Relaxed structures: amorphous Fe65Ta19B16

A learned potential made each cell by melting and quenching, and DFT then relaxed it at 0 K.

A cell of the glass, with its volume free (B16Fe67Ta20), relaxed in r2SCAN:
103
Lattice="10.7163 0 0 0 10.7163 0 0 0 10.7163" pbc="T T T"
Fe 1.687 8.122 0.09
Fe 7.723 9.31 0.099
Ta 3.243 10.33 0.135
Fe 3.171 5 0.307
Fe 4.108 7.381 0.428
Fe 5.531 5.048 0.587
Fe 2.632 2.236 0.701
B 4.655 3.019 0.823
Fe 8.433 7.083 0.822
Fe 7.456 0.981 1.01
Fe 0.933 10.174 1.168
B 6.146 7.015 1.295
Fe 5.515 9.08 1.342
Fe 8.895 3.015 1.536
Fe 1.119 3.894 1.803
Fe 5.005 0.97 1.884
Fe 0.342 1.618 1.927
Fe 9.317 10.143 1.953
Ta 2.012 6.4 2.111
Fe 2.938 9.047 2.242
Ta 10.554 8.058 2.318
Ta 6.373 3.1 2.488
Ta 9.829 5.323 2.475
Fe 7.101 5.557 2.504
Fe 2.775 0.861 2.689
Fe 7.425 7.882 2.742
Ta 3.64 3.884 2.768
Fe 7.167 10.127 2.839
Ta 4.678 6.722 3.07
Ta 8.622 1.423 3.556
B 6.311 1.037 3.663
Ta 0.657 10.534 3.844
Fe 10.429 3.049 3.914
Ta 4.942 9.622 3.954
Fe 1.393 4.683 4.121
Fe 8.159 4.196 4.157
Fe 1.968 2.294 4.412
B 2.746 6.222 4.362
Fe 2.519 8.313 4.416
Fe 9.1 9.475 4.423
Fe 0.546 7 4.496
Fe 5.793 4.599 4.638
Fe 8.783 6.946 4.568
B 7.174 8.759 4.569
Ta 4.595 1.945 4.75
Fe 6.41 6.885 5.007
Fe 2.886 10.692 5.069
Fe 3.534 4.519 5.424
Fe 10.076 5.076 5.384
Fe 7.021 10.707 5.372
Fe 6.916 2.483 5.455
Fe 9.955 0.933 5.631
Fe 4.155 7.209 5.799
B 6.037 8.757 5.893
Fe 9.044 3.012 6.164
Fe 1.825 6.08 6.366
Ta 0.907 3.341 6.483
Ta 10.621 8.835 6.452
B 5.395 5.694 6.567
Fe 8.066 8.206 6.561
Fe 4.573 9.978 6.638
Fe 1.34 0.64 6.716
Ta 7.733 5.272 6.746
Fe 2.325 9.049 6.684
B 8.741 10.369 6.694
Fe 3.22 2.14 6.826
Fe 5.182 3.692 6.946
B 7.838 1.194 6.958
B 2.925 4.15 7.337
Fe 10.231 6.346 7.357
Fe 6.775 9.977 7.543
Fe 5.637 1.402 7.592
Fe 5.94 7.491 7.6
Fe 3.898 5.808 8.115
Ta 9.847 1.42 8.206
Fe 7.496 3.002 8.168
Fe 3.398 0.39 8.349
Fe 1.51 7.331 8.291
Fe 9.821 4.155 8.416
Fe 9.043 9.557 8.616
Fe 1.585 4.804 8.704
B 10.352 7.951 8.703
Ta 3.675 8.341 8.741
Fe 6.124 5.131 8.767
B 7.271 8.55 8.837
Fe 1.615 2.219 8.905
Fe 8.49 6.943 8.962
Ta 1.035 9.969 9.017
Fe 7.443 0.775 9.308
Ta 4.067 3.272 9.252
Fe 5.61 9.688 9.577
B 2.555 6.492 9.811
Fe 6.267 7.176 9.997
B 8.597 2.409 10.076
Fe 5.059 1.179 10.249
B 1.708 3.821 10.432
Fe 6.538 2.941 10.469
Fe 10.621 2.964 10.473
Ta 8.204 4.776 10.472
Ta 0.18 6.011 10.454
Fe 9.668 0.527 10.609
B 1.071 1.062 10.567
Fe 10.04 8.645 10.619

A cell of the glass, with its volume free (B16Fe63Ta18), relaxed in r2SCAN:
97
Lattice="10.4781 0 0 0 10.4781 0 0 0 10.4781" pbc="T T T"
Ta 6.01 9.4 0.108
Fe 3.53 3.067 0.244
Fe 2.488 5.31 0.188
B 9.611 6.727 0.237
Ta 3.499 7.79 0.187
Fe 7.887 5.44 0.627
Ta 10.133 4.331 0.811
Fe 5.694 1.343 0.916
Fe 7.822 7.913 0.956
Fe 1.676 1.573 1.065
Fe 10.032 8.606 1.339
Fe 4.579 5.433 1.376
Fe 7.852 2.88 1.657
Fe 1.05 6.545 1.663
Ta 8.473 0.184 1.842
B 5.348 7.686 1.788
Fe 1.912 9.071 1.839
B 6.56 4.621 2.078
B 0.315 0.009 2.168
Fe 3.839 1.286 2.184
Fe 5.162 3.231 2.343
Fe 4.209 9.419 2.312
Fe 10.379 2.059 2.488
Ta 2.281 3.756 2.478
Fe 9.34 6.538 2.51
B 8.275 4.745 2.636
Fe 3.221 6.875 2.656
B 8.442 8.411 2.801
Fe 6.924 6.508 2.925
Fe 6.537 9.194 2.851
Fe 6.372 1.277 3.244
Fe 10.294 4.271 3.18
Ta 2.054 0.639 3.609
Ta 0.064 8.647 3.882
Fe 8.596 2.311 4.012
Ta 4.522 5.016 4.038
Fe 6.943 3.933 4.067
Fe 5.022 7.661 4.114
Fe 2.741 8.54 4.235
Fe 3.55 2.537 4.311
Ta 1.366 5.996 4.335
Fe 10.181 0.552 4.402
B 5.482 2.567 4.594
Fe 8.976 5.363 4.699
Fe 8.099 7.767 4.698
B 6.47 8.908 4.817
Fe 7.9 10.326 4.838
Ta 4.874 10.465 4.918
Ta 0.624 3.002 5.114
Fe 6.512 5.858 5.449
Fe 2.737 4.247 5.551
B 9.959 7.192 5.698
Fe 1.648 10.07 5.764
B 9.125 1.436 5.868
Fe 6.962 1.799 5.885
Fe 1.38 7.717 6.24
Fe 8.711 3.603 6.356
Fe 3.72 8.619 6.434
Ta 3.044 1.574 6.549
B 2.165 5.849 6.543
Fe 4.186 6.226 6.489
Ta 5.239 3.709 6.65
Fe 6.295 8.043 6.588
Ta 9.511 9.422 6.713
Fe 0.161 5.261 6.806
Fe 8.363 6.474 6.773
Fe 0.507 1.335 6.968
Fe 8.583 1.282 7.826
B 6.291 1.596 7.888
Fe 4.446 10.339 7.887
Fe 6.352 5.702 7.984
Fe 6.887 10.013 7.998
Ta 2.429 4.054 8.069
Fe 10.236 7.379 8.073
Fe 7.332 3.365 8.174
Ta 1.82 9.464 8.199
Fe 2.445 6.826 8.318
Fe 10.282 3.194 8.511
Fe 4.889 7.904 8.488
B 10.413 0.47 8.68
Fe 4.485 2.378 8.721
Fe 8.757 5.172 8.817
Ta 7.79 7.687 8.903
Fe 1.846 1.58 9.083
Fe 4.33 5.39 9.172
B 5.601 0.771 9.31
Fe 0.578 5.508 9.347
Fe 8.945 9.808 9.659
Fe 7.504 1.384 9.912
B 8.438 3.34 9.983
B 1.424 3.383 10.128
Fe 0.959 7.791 10.07
Fe 3.606 0.275 10.319
Ta 6.089 3.852 10.295
Fe 9.851 1.733 10.441
Fe 5.971 6.657 10.423
Fe 0.789 10.148 10.47

A cell of the glass, with its volume free (B16Fe67Ta20), relaxed in r2SCAN:
103
Lattice="10.73 0 0 0 10.73 0 0 0 10.73" pbc="T T T"
Ta 1.149 6.658 0.028
Ta 4.22 2.188 0.104
Fe 7.953 4.592 0.342
Fe 3.482 5.012 0.548
B 8.057 8.153 0.481
Fe 4.059 10.343 0.54
Ta 6.224 6.639 0.659
Fe 9.421 2.72 0.845
Ta 10.569 0.479 1.125
Ta 1.459 3.102 1.055
Fe 3.914 7.749 1.062
Fe 9.978 8.638 1.208
Fe 6.2 9.361 1.174
Fe 9.188 6.371 1.256
Fe 7.902 0.533 1.426
Fe 5.781 3.999 1.403
Ta 1.845 9.106 1.684
B 2.474 6.512 1.878
Fe 5.615 1.19 2.021
Fe 2.659 0.925 2.211
Fe 7.604 3.061 2.381
Fe 3.796 3.237 2.377
Fe 4.395 5.621 2.597
Fe 0.449 6.723 2.564
B 9.107 1.793 2.807
Ta 8.119 8.338 2.826
Fe 1.736 4.821 2.858
Fe 4.216 9.7 2.866
Ta 9.831 4.238 3.032
Fe 7.314 5.599 2.969
Fe 5.588 7.641 3.054
Fe 0.373 2.006 3.169
B 0.893 10.671 3.28
Fe 9.422 10.549 3.384
B 2.213 2.776 3.493
Fe 5.725 3.536 3.714
Fe 2.943 7.312 3.718
Fe 6.373 9.847 3.858
Fe 4.291 1.495 4.153
Ta 0.277 8.502 4.245
Ta 7.224 1.414 4.349
Fe 9.188 6.651 4.265
Fe 2.439 9.66 4.384
Fe 5.555 5.742 4.641
Fe 1.979 1.156 4.808
Ta 3.398 4.432 4.788
Fe 1.094 6.005 4.935
Fe 9.515 2.209 5.047
Fe 4.66 8.28 5.103
Fe 7.671 4.155 5.343
Fe 0.02 0.15 5.37
Fe 1.021 3.353 5.415
Fe 9.888 4.913 5.518
Fe 8.684 9.578 5.482
Ta 7.1 7.379 5.685
Fe 4.06 10.41 5.844
B 5.449 1.352 5.942
Fe 5.46 3.459 6.131
Fe 2.519 7.489 6.288
Fe 6.534 10.188 6.309
Fe 4.574 6.282 6.644
Fe 10.053 7.654 6.563
Ta 3.258 1.966 6.686
B 6.445 5.267 6.689
B 9.277 0.927 6.856
Fe 7.275 1.724 6.995
Ta 1.898 9.914 7.159
Fe 3.031 4.4 7.313
Fe 8.52 5.77 7.321
Ta 9.587 3.299 7.421
B 5.196 0.545 7.453
Fe 0.526 1.296 7.469
B 1.244 3.26 7.641
Ta 0.692 5.57 7.621
B 8.104 10.63 7.65
Fe 7.806 8.632 7.717
Ta 4.971 8.731 7.703
Fe 10.064 9.824 7.824
B 5.096 4.74 7.955
Fe 7.23 3.892 8.297
Fe 1.175 7.868 8.29
Fe 5.117 2.537 8.417
Fe 6.461 6.426 8.438
Fe 3.726 0.254 8.84
Fe 2.549 2.428 9.042
Fe 8.814 1.279 9.12
B 3.822 4.117 9.243
Ta 3.821 6.545 9.187
Ta 6.329 0.126 9.444
B 10.713 0.394 9.396
Ta 9.316 7.292 9.35
Fe 0.195 2.443 9.618
Fe 1.802 4.508 9.565
B 8.808 3.237 9.658
Fe 6.76 8.362 9.692
Fe 2.804 8.876 9.705
Fe 5.646 4.557 9.948
Fe 10.094 4.829 9.879
Fe 0.469 9.242 10
B 4.865 8.748 10.115
Fe 8.729 9.862 10.088
Fe 1.925 0.529 10.388
Fe 7.006 2.417 10.549
